Relaxed point defects in C2H5O4N7 (P21/c)

Each is one defect in a periodic cell, named by the atoms that it adds and removes. Nearby atoms may have rearranged, and its site needn't be the most stable one. Unless it was free, the lattice is the bulk crystal's, which may come from another functional.

B in place of one C atom (BC15H40N56O32, charge -1), loosely relaxed in r2SCAN+rVV10:
144
Lattice="-7.5751 0 -8.5679 7.9614 0 -8.3984 7.7682 -9.8173 0.0847" pbc="T T T"
O 3.417 -4.74 -15.742
H 5.985 -6.918 -15.311
N -0.035 -1.002 -15.294
H 3.359 -2.975 -15.239
N 5.06 -7.029 -14.86
N 0.435 -2.128 -14.863
N 3.473 -2.098 -14.702
H 8.26 -8.822 -14.442
H 5.086 -7.902 -14.304
H 4.925 -6.198 -14.268
N 8.589 -7.903 -14.154
H 4.295 -2.163 -14.072
H 2.627 -1.926 -14.137
O 5.261 -4.406 -13.495
B 9.573 -7.491 -13.192
O 2.043 -3.95 -13.102
N -1.985 -0.346 -13.056
O 1.836 -0.377 -13.04
N 2.291 -5.128 -12.794
N 6.045 -4.724 -12.567
N 10.395 -9.494 -12.261
N 10.467 -8.196 -12.321
O 6.508 -9.474 -12.225
O 6.259 -5.9 -12.235
C -1.186 -2.289 -12.154
C -1.056 -3.683 -11.989
O 3.092 -5.437 -11.879
C 6.711 -3.705 -11.886
O -4.458 -0.174 -11.607
O 3.41 -0.254 -11.512
H 4.073 -7.657 -11.275
N -0.278 -1.817 -11.26
H 5.745 -7.815 -11.138
H 3.465 -3.597 -11.12
H 3.312 -1.874 -11.068
H -0.021 -0.841 -11.063
N -0.119 -3.955 -11.047
N 7.627 -3.979 -10.924
N 4.868 -7.707 -10.613
N 0.352 -2.827 -10.615
N 7.917 -7.744 -10.503
N 8.095 -2.851 -10.492
N 3.369 -2.768 -10.521
N 8.386 -8.869 -10.067
H 4.931 -6.833 -10.059
H 0.509 -5.754 -10.144
H 8.327 -5.756 -10.104
H 4.77 -8.543 -10.022
H 12.505 -8.525 -9.961
H 2.494 -2.88 -9.996
N 0.759 -6.73 -9.938
N 8.562 -6.732 -9.874
H -3.612 -2.755 -9.943
H 4.165 -2.734 -9.861
O 4.917 -5.104 -9.632
O -2.607 -0.521 -9.36
O 5.141 -0.543 -9.253
C 1.548 -8.592 -9.212
C 9.34 -8.596 -9.143
C 1.678 -7.196 -9.053
C 9.478 -7.2 -8.987
O 1.704 -4.562 -8.864
O -5.824 -0.974 -8.908
N -2.073 -4.554 -8.837
N 5.671 -4.595 -8.76
O 1.96 -0.978 -8.83
O 9.459 -4.571 -8.734
N 5.617 -3.269 -8.687
N -2.137 -3.224 -8.747
N 2.216 -9.613 -8.533
N 9.988 -9.617 -8.448
N -1.813 -0.208 -8.439
N 5.945 -0.238 -8.341
N 2.539 -6.577 -8.222
N 2.476 -5.249 -8.159
N 10.326 -6.586 -8.134
O -1.302 -5.249 -8.148
O 6.188 -8.844 -8.042
O 6.409 -5.298 -8.036
N 10.237 -5.26 -8.04
O 13.964 -8.88 -7.943
C -1.278 -2.622 -7.898
C 6.463 -2.662 -7.828
C -1.152 -1.223 -7.752
O 3.053 -9.3 -7.655
C 6.598 -1.269 -7.661
O 10.792 -9.304 -7.535
O 3.263 -4.723 -7.329
H 3.903 -7.098 -6.992
H 11.875 -7.076 -6.992
N -0.361 -3.09 -7.006
H 5.576 -6.935 -6.869
N 7.373 -3.139 -6.941
H -4.378 -1.279 -6.917
H 3.247 -3.009 -6.84
H 3.374 -1.298 -6.849
N -0.208 -0.938 -6.822
H -0.105 -4.07 -6.739
H 7.616 -4.116 -6.73
N 0.024 -6.843 -6.362
N 0.265 -2.062 -6.384
N 4.706 -7.048 -6.335
N 7.8 -7.009 -6.289
N 3.298 -2.145 -6.271
H 8.193 -8.994 -5.862
N 8.27 -5.882 -5.854
N 0.503 -5.722 -5.917
H 4.777 -7.918 -5.781
H 4.602 -6.215 -5.741
H 2.423 -2.087 -5.733
N 8.434 -8.016 -5.642
H 4.099 -2.191 -5.616
O 4.899 -9.667 -5.391
O 12.604 -9.641 -5.269
O 5.107 -4.394 -5.061
C 1.463 -5.988 -4.963
C 9.21 -6.149 -4.915
C 9.343 -7.542 -4.749
O 1.787 -3.755 -4.585
N -2.131 -0.367 -4.599
O 1.612 -0.353 -4.625
N -2.188 -1.697 -4.538
N 5.547 -1.676 -4.443
N 2.071 -4.952 -4.311
N 5.876 -4.705 -4.123
N 10.188 -8.148 -3.89
O 6.372 -9.493 -3.776
N 10.128 -9.478 -3.82
O 6.115 -5.882 -3.803
C -1.366 -2.311 -3.665
O 2.92 -5.227 -3.394
H 3.791 -7.719 -2.851
N -0.472 -1.838 -2.758
H 5.492 -7.803 -2.696
H 3.213 -3.658 -2.617
H 3.098 -1.937 -2.582
H -0.233 -0.861 -2.546
N 4.615 -7.703 -2.173
N 7.701 -7.743 -2.009
N 3.158 -2.8 -2.021
N 8.178 -8.868 -1.577
H 4.664 -6.823 -1.638
H 2.29 -2.883 -1.48
O 4.728 -5.061 -1.124

B in place of one C atom (BC15H40N56O32, charge +1), loosely relaxed in r2SCAN+rVV10:
144
Lattice="-7.5751 0 -8.5679 7.9614 0 -8.3984 7.7682 -9.8173 0.0847" pbc="T T T"
O 3.436 -4.759 -15.816
H 5.738 -6.912 -15.426
H 3.412 -3.076 -15.376
N -0.072 -0.953 -15.31
N 4.881 -7.067 -14.886
N 0.41 -2.074 -14.875
N 3.423 -2.196 -14.823
N 7.79 -6.728 -14.379
H 2.503 -2.116 -14.37
H 4.999 -7.937 -14.339
H 4.771 -6.243 -14.28
H 4.181 -2.235 -14.118
H 8.218 -8.721 -13.954
N 8.605 -7.777 -13.941
O 5.158 -4.444 -13.5
O 1.86 -0.206 -13.256
O 2.063 -3.935 -13.086
N -1.936 -0.37 -13.075
N -2.021 -1.696 -12.964
N 2.3 -5.111 -12.761
N 5.927 -4.749 -12.559
N 10.456 -9.363 -12.54
N 2.659 -8.148 -12.451
O 6.643 -9.496 -12.337
O 6.131 -5.921 -12.204
C -1.155 -2.304 -12.129
C 6.507 -2.333 -12.093
C -1.03 -3.701 -11.959
C 6.601 -3.725 -11.888
O 3.055 -5.415 -11.804
O 3.364 -0.002 -11.69
O -4.45 -0.18 -11.579
H 4.148 -7.654 -11.293
N -0.219 -1.836 -11.259
H 3.521 -1.958 -11.183
H 5.819 -7.765 -11.057
H 3.469 -3.66 -11.082
H 0.04 -0.858 -11.053
N -0.073 -3.977 -11.034
N 7.53 -3.994 -10.935
N 7.956 -7.764 -10.599
N 4.905 -7.715 -10.588
N 0.413 -2.85 -10.618
N 3.402 -2.769 -10.565
N 8.027 -2.867 -10.533
N 8.45 -8.889 -10.18
H 0.504 -5.732 -10.214
H 2.448 -2.712 -10.178
H 8.265 -5.777 -10.101
H 4.795 -8.582 -10.043
H 12.56 -8.509 -10.017
H 4.9 -6.871 -9.989
N 0.735 -6.721 -10
N 8.536 -6.752 -9.91
H 4.107 -2.75 -9.803
H -3.58 -2.672 -9.791
O -2.59 -0.525 -9.368
C 1.454 -8.623 -9.306
O 4.653 -5.173 -9.276
O 5.118 -0.53 -9.29
C 9.356 -8.611 -9.209
C 1.562 -7.252 -9.068
C 9.446 -7.215 -9.016
O -6.031 -1.013 -8.963
N -2.054 -4.566 -8.855
O 2.006 -0.992 -8.908
N -2.123 -3.241 -8.764
O 9.416 -4.584 -8.746
N 2.084 -9.677 -8.606
O 1.862 -4.559 -8.55
N 5.557 -4.606 -8.595
N 5.479 -3.275 -8.55
N 10.003 -9.629 -8.506
N -1.756 -0.209 -8.483
N 5.92 -0.215 -8.378
N 10.287 -6.601 -8.162
O -1.284 -5.268 -8.16
O 6.288 -8.845 -8.126
N 10.212 -5.275 -8.077
O 13.97 -8.85 -8.024
N 2.227 -6.735 -8.003
O 6.452 -5.261 -8.022
C -1.281 -2.625 -7.909
O 2.944 -9.39 -7.751
N 2.206 -5.472 -7.815
C 6.398 -2.638 -7.788
C -1.114 -1.228 -7.783
C 6.542 -1.238 -7.655
O 10.776 -9.316 -7.57
H 4.244 -7.172 -7.075
H 11.648 -7.134 -6.966
N -0.408 -3.098 -6.988
H -4.408 -1.362 -7.01
N 7.337 -3.096 -6.921
H 3.423 -1.309 -6.892
H 5.908 -7.014 -6.835
N -0.183 -0.953 -6.836
H -0.23 -4.082 -6.695
H 7.605 -4.069 -6.724
H 3.098 -2.963 -6.685
O 2.69 -5.138 -6.557
N 4.991 -7.125 -6.377
N 0.239 -2.085 -6.363
N 7.872 -7 -6.299
N 3.3 -2.078 -6.218
H 8.268 -8.986 -5.874
H 4.994 -8.026 -5.85
N 8.324 -5.87 -5.854
N 0.388 -5.617 -5.893
H 4.848 -6.321 -5.754
N 8.506 -8.008 -5.657
H 4.14 -2.159 -5.609
H 2.49 -1.829 -5.629
O 4.877 -9.725 -5.526
B 1.856 -5.766 -5.471
O 12.614 -9.676 -5.256
C 1.856 -7.367 -5.126
C 9.255 -6.14 -4.906
O 5.029 -4.416 -4.946
C 9.399 -7.536 -4.748
N -2.169 -0.407 -4.7
N -2.285 -1.725 -4.569
O 1.651 -0.347 -4.629
N 2.77 -8.024 -4.448
O 1.994 -3.659 -4.356
N 2.206 -4.872 -4.226
N 5.878 -4.719 -4.07
O 6.354 -9.518 -3.916
N 10.162 -9.476 -3.81
O 6.163 -5.898 -3.797
O 2.694 -5.356 -3.188
H 4.086 -7.599 -2.945
N -0.539 -1.859 -2.813
H 5.714 -7.735 -2.578
H -0.271 -0.883 -2.647
H 3.1 -1.922 -2.47
H 3.241 -3.619 -2.384
N 4.77 -7.66 -2.175
N 7.73 -7.697 -2.162
N 3.17 -2.746 -1.85
N 8.163 -8.852 -1.741
H 4.744 -6.797 -1.6
H 2.305 -2.819 -1.305
O 4.757 -5.077 -1.151

B in place of one C atom (BC15H40N56O32, atomic moments summing to 0.7 μB), loosely relaxed in r2SCAN+rVV10:
144
Lattice="-7.5751 0 -8.5679 7.9614 0 -8.3984 7.7682 -9.8173 0.0847" pbc="T T T"
O 3.392 -4.728 -15.77
H 5.799 -6.892 -15.443
H 3.423 -2.989 -15.321
N -0.007 -0.99 -15.266
N 4.943 -7.033 -14.892
N 0.466 -2.113 -14.827
N 3.482 -2.129 -14.748
H 8.247 -8.94 -14.434
H 5.043 -7.909 -14.349
H 4.846 -6.208 -14.285
H 2.611 -2.051 -14.207
N 8.563 -8.009 -14.129
H 4.29 -2.179 -14.099
O 5.233 -4.39 -13.518
B 9.591 -7.591 -13.175
O 2.06 -3.932 -13.066
N -1.973 -0.343 -13.082
O 1.87 -0.44 -12.996
N 2.306 -5.112 -12.767
N 6.026 -4.707 -12.6
N 2.631 -8.141 -12.458
O 6.546 -9.473 -12.276
N 10.501 -8.238 -12.335
O 6.263 -5.886 -12.286
N 10.432 -9.565 -12.24
C -1.202 -2.289 -12.158
C -1.077 -3.684 -11.987
O 3.109 -5.432 -11.856
C 6.688 -3.689 -11.912
O -4.433 -0.17 -11.619
O 3.442 -0.275 -11.485
H 4.08 -7.632 -11.291
N -0.289 -1.82 -11.268
H 5.753 -7.796 -11.161
H -0.033 -0.844 -11.069
N -0.138 -3.957 -11.047
N 7.626 -3.965 -10.971
H 3.477 -3.677 -11.041
H 3.332 -1.966 -11.011
N 4.878 -7.697 -10.632
N 7.92 -7.727 -10.557
N 0.339 -2.83 -10.619
N 3.384 -2.838 -10.452
N 8.103 -2.838 -10.543
H 0.507 -5.746 -10.163
N 8.385 -8.856 -10.12
H 4.775 -8.544 -10.057
H 4.946 -6.838 -10.059
H 8.292 -5.737 -10.119
N 0.754 -6.722 -9.951
H 12.583 -8.539 -9.907
N 8.54 -6.713 -9.904
H 2.507 -2.937 -9.927
H -3.582 -2.701 -9.918
H 4.182 -2.793 -9.792
O 4.932 -5.117 -9.558
O -2.639 -0.501 -9.344
C 1.534 -8.588 -9.222
C 9.313 -8.579 -9.172
O 5.162 -0.538 -9.22
C 1.656 -7.193 -9.05
C 9.439 -7.185 -9.003
O -5.831 -0.97 -8.927
O 1.956 -0.962 -8.881
O 1.671 -4.559 -8.83
N -2.087 -4.548 -8.813
O 9.474 -4.548 -8.801
N -2.144 -3.219 -8.753
N 5.707 -4.597 -8.711
N 5.642 -3.269 -8.639
N 2.185 -9.611 -8.529
N 9.968 -9.602 -8.483
N -1.819 -0.183 -8.448
N 5.974 -0.232 -8.316
N 2.492 -6.579 -8.187
O 6.212 -8.821 -8.072
N 10.271 -6.571 -8.137
N 2.429 -5.252 -8.116
O -1.338 -5.237 -8.086
N 10.215 -5.242 -8.072
O 6.475 -5.289 -8.009
O 14.007 -8.872 -7.924
C -1.295 -2.599 -7.907
C 6.493 -2.655 -7.792
C -1.159 -1.202 -7.76
O 2.977 -9.301 -7.607
O 10.763 -9.287 -7.565
C 6.626 -1.259 -7.633
O 3.194 -4.732 -7.259
H 3.962 -7.088 -7.034
H 11.702 -7.088 -6.962
N -0.382 -3.064 -7.016
H 5.637 -6.917 -6.921
N 7.406 -3.124 -6.901
H -4.403 -1.279 -6.924
H 3.401 -1.285 -6.899
H -0.145 -4.039 -6.785
H 3.205 -2.986 -6.822
N -0.212 -0.922 -6.832
H 7.649 -4.101 -6.678
N 4.768 -7.036 -6.384
N 0.256 -2.046 -6.39
N 0.006 -6.981 -6.306
N 7.808 -6.981 -6.262
N 3.294 -2.104 -6.288
N 0.498 -5.813 -5.862
H 8.202 -8.968 -5.849
H 4.845 -7.91 -5.833
H 4.669 -6.206 -5.785
N 8.279 -5.855 -5.824
H 2.428 -1.966 -5.752
N 8.445 -7.992 -5.628
H 4.098 -2.155 -5.634
O 4.866 -9.646 -5.397
O 12.616 -9.64 -5.296
C 1.45 -6.066 -4.966
O 5.041 -4.392 -5.024
C 9.224 -6.13 -4.891
C 9.358 -7.526 -4.738
O 1.818 -3.823 -4.636
N -2.149 -0.348 -4.616
O 1.622 -0.343 -4.626
N -2.221 -1.676 -4.546
N 5.534 -1.672 -4.447
N 2.077 -4.987 -4.302
N 5.838 -4.705 -4.105
O 6.374 -9.475 -3.814
N 10.147 -9.469 -3.825
O 6.08 -5.883 -3.791
C -1.39 -2.294 -3.684
O 2.877 -5.285 -3.382
H 3.908 -7.733 -2.807
N -0.48 -1.824 -2.791
H 5.594 -7.786 -2.611
H 3.277 -3.589 -2.593
H 3.122 -1.881 -2.562
H -0.231 -0.848 -2.582
N 4.696 -7.714 -2.117
N 7.711 -7.733 -2.041
N 3.189 -2.749 -2.002
N 8.182 -8.858 -1.605
H 4.705 -6.833 -1.578
H 2.318 -2.854 -1.468
O 4.73 -5.071 -1.105
